Relaxed structures from a DFT study of MoO2Br2 adsorbed on Mo/N-terminated β-Mo2N(001)

They can include metastable forms and reference structures, such as a clean host or a free molecule. Learned potentials proposed many of the starting structures, and made any amorphous part.

A slab (Br2Mo73N36O2), relaxed in rev-vdW-DF2 with the first 72 atoms held:
113
Lattice="12.0037 0 0 -3.0009 9.0027 0 0 0 25" pbc="T T F"
Mo 1.511 1.5 6
Mo 7.512 1.5 6
Mo -1.49 4.501 6
Mo 4.511 4.501 6
Mo 1.51 7.502 6
Mo 7.512 7.502 6
N 0.01 0 6.094
N 6.012 0 6.094
N 3.011 3.001 6.094
N 9.013 3.001 6.094
N 0.01 6.002 6.094
N 6.012 6.002 6.094
Mo 4.511 1.5 6.188
Mo 10.513 1.5 6.188
Mo 1.511 4.501 6.188
Mo 7.512 4.501 6.188
Mo -1.49 7.502 6.188
Mo 4.511 7.502 6.188
Mo 3.011 0 7.997
Mo 9.013 0 7.997
Mo 0.01 3.001 7.997
Mo 6.012 3.001 7.997
Mo 3.011 6.002 7.997
Mo 9.013 6.002 7.997
N 1.511 1.5 8.091
N 7.512 1.5 8.091
N -1.49 4.501 8.091
N 4.511 4.501 8.091
N 1.51 7.502 8.091
N 7.512 7.502 8.091
Mo 0.01 0 8.185
Mo 6.012 0 8.185
Mo 3.011 3.001 8.185
Mo 9.013 3.001 8.185
Mo 0.01 6.002 8.185
Mo 6.012 6.002 8.185
Mo 4.511 1.5 9.993
Mo 10.513 1.5 9.993
Mo 1.511 4.501 9.993
Mo 7.512 4.501 9.993
Mo -1.49 7.502 9.993
Mo 4.511 7.502 9.993
N 3.011 0 10.088
N 9.013 0 10.088
N 0.01 3.001 10.088
N 6.012 3.001 10.088
N 3.011 6.002 10.088
N 9.013 6.002 10.088
Mo 1.511 1.5 10.182
Mo 7.512 1.5 10.182
Mo -1.49 4.501 10.182
Mo 4.511 4.501 10.182
Mo 1.51 7.502 10.182
Mo 7.512 7.502 10.182
Mo 0.01 0 11.99
Mo 6.012 0 11.99
Mo 3.011 3.001 11.99
Mo 9.013 3.001 11.99
Mo 0.01 6.002 11.99
Mo 6.012 6.002 11.99
N 4.511 1.5 12.084
N 10.513 1.5 12.084
N 1.511 4.501 12.084
N 7.512 4.501 12.084
N -1.49 7.502 12.084
N 4.511 7.502 12.084
Mo 3.011 0 12.178
Mo 9.013 0 12.178
Mo 0.01 3.001 12.178
Mo 6.012 3.001 12.178
Mo 3.011 6.002 12.178
Mo 9.013 6.002 12.178
N 3 3.009 14.041
N -0.006 6.015 14.047
N 3.012 8.999 14.034
N 0.005 0.002 14.053
Mo 1.514 1.524 14.122
Mo 7.494 1.49 14.127
N 9.015 3.001 14.05
Mo 4.502 4.478 14.138
N 6.024 5.988 14.051
Mo 1.527 7.519 14.135
Mo 4.519 1.492 14.249
Mo -1.498 4.501 14.161
Mo 7.519 7.497 14.16
Mo 10.521 1.512 14.264
Mo 1.507 4.526 14.252
Mo 7.541 4.523 14.254
Mo -1.526 7.478 14.251
Mo 4.505 7.481 14.258
Mo 9.024 0.006 15.964
Mo 0.003 3.003 15.977
Mo 9.047 3.018 16.046
Mo 0.001 5.975 16.035
Mo 3.01 6.001 15.968
Mo 6.019 6.042 16.04
Mo 9.017 6.011 15.967
Mo 8.968 8.989 16.046
Mo 3.025 0.049 16.096
Mo 3.076 2.968 16.116
Mo 6.001 2.98 16.074
Mo 5.956 0.06 16.175
N 1.441 1.519 16.22
N 7.578 1.488 16.224
N 4.522 4.553 16.232
N 1.513 7.442 16.253
N -1.5 4.519 16.357
N 7.517 7.492 16.361
O 3.1 0.144 18.089
O 5.885 0.148 18.15
Mo 4.48 1.348 18.067
Br 2.725 3.288 18.691
Br 6.281 3.254 18.663

A slab (Br2Mo73N36O2), relaxed in rev-vdW-DF2 with the first 72 atoms held:
113
Lattice="12.0037 0 0 -3.0009 9.0027 0 0 0 25" pbc="T T F"
Mo 1.511 1.5 6
Mo 7.512 1.5 6
Mo -1.49 4.501 6
Mo 4.511 4.501 6
Mo 1.51 7.502 6
Mo 7.512 7.502 6
N 0.01 0 6.094
N 6.012 0 6.094
N 3.011 3.001 6.094
N 9.013 3.001 6.094
N 0.01 6.002 6.094
N 6.012 6.002 6.094
Mo 4.511 1.5 6.188
Mo 10.513 1.5 6.188
Mo 1.511 4.501 6.188
Mo 7.512 4.501 6.188
Mo -1.49 7.502 6.188
Mo 4.511 7.502 6.188
Mo 3.011 0 7.997
Mo 9.013 0 7.997
Mo 0.01 3.001 7.997
Mo 6.012 3.001 7.997
Mo 3.011 6.002 7.997
Mo 9.013 6.002 7.997
N 1.511 1.5 8.091
N 7.512 1.5 8.091
N -1.49 4.501 8.091
N 4.511 4.501 8.091
N 1.51 7.502 8.091
N 7.512 7.502 8.091
Mo 0.01 0 8.185
Mo 6.012 0 8.185
Mo 3.011 3.001 8.185
Mo 9.013 3.001 8.185
Mo 0.01 6.002 8.185
Mo 6.012 6.002 8.185
Mo 4.511 1.5 9.993
Mo 10.513 1.5 9.993
Mo 1.511 4.501 9.993
Mo 7.512 4.501 9.993
Mo -1.49 7.502 9.993
Mo 4.511 7.502 9.993
N 3.011 0 10.088
N 9.013 0 10.088
N 0.01 3.001 10.088
N 6.012 3.001 10.088
N 3.011 6.002 10.088
N 9.013 6.002 10.088
Mo 1.511 1.5 10.182
Mo 7.512 1.5 10.182
Mo -1.49 4.501 10.182
Mo 4.511 4.501 10.182
Mo 1.51 7.502 10.182
Mo 7.512 7.502 10.182
Mo 0.01 0 11.99
Mo 6.012 0 11.99
Mo 3.011 3.001 11.99
Mo 9.013 3.001 11.99
Mo 0.01 6.002 11.99
Mo 6.012 6.002 11.99
N 4.511 1.5 12.084
N 10.513 1.5 12.084
N 1.511 4.501 12.084
N 7.512 4.501 12.084
N -1.49 7.502 12.084
N 4.511 7.502 12.084
Mo 3.011 0 12.178
Mo 9.013 0 12.178
Mo 0.01 3.001 12.178
Mo 6.012 3.001 12.178
Mo 3.011 6.002 12.178
Mo 9.013 6.002 12.178
N 11.997 0.009 14.044
N 3.016 2.994 14.041
N 9.011 3.001 14.047
N 0.004 6.009 14.041
N 6.013 6.001 14.047
N 3.027 8.994 14.043
Mo 1.529 1.518 14.131
Mo -1.476 4.519 14.117
Mo 4.497 4.484 14.114
Mo 1.492 7.486 14.129
Mo 7.523 1.495 14.16
Mo 10.477 1.473 14.248
Mo 4.548 7.531 14.248
Mo 7.5 7.508 14.16
Mo 4.506 1.487 14.26
Mo 1.51 4.501 14.273
Mo 7.512 4.501 14.255
Mo -1.485 7.516 14.259
Mo 3.011 0 15.964
Mo 6.007 0.036 16.031
Mo 9.013 0.001 15.966
Mo 0.01 3.017 16.033
Mo 6.023 3.006 15.965
Mo 8.97 2.995 16.042
Mo 3.01 5.986 16.032
Mo 6.056 6.01 16.042
Mo 9.001 5.998 15.965
Mo -2.984 8.967 16.031
N 1.505 1.45 16.237
Mo 2.924 3.062 16.214
N 4.57 4.487 16.209
N 10.454 4.517 16.213
Mo 0.096 5.939 16.214
N 1.515 7.554 16.235
N 7.515 1.488 16.351
N 7.511 7.516 16.352
Mo 1.512 4.503 18.038
O 2.844 3.153 18.185
O 0.179 5.851 18.185
Br -0.297 2.729 18.621
Br 3.322 6.279 18.619
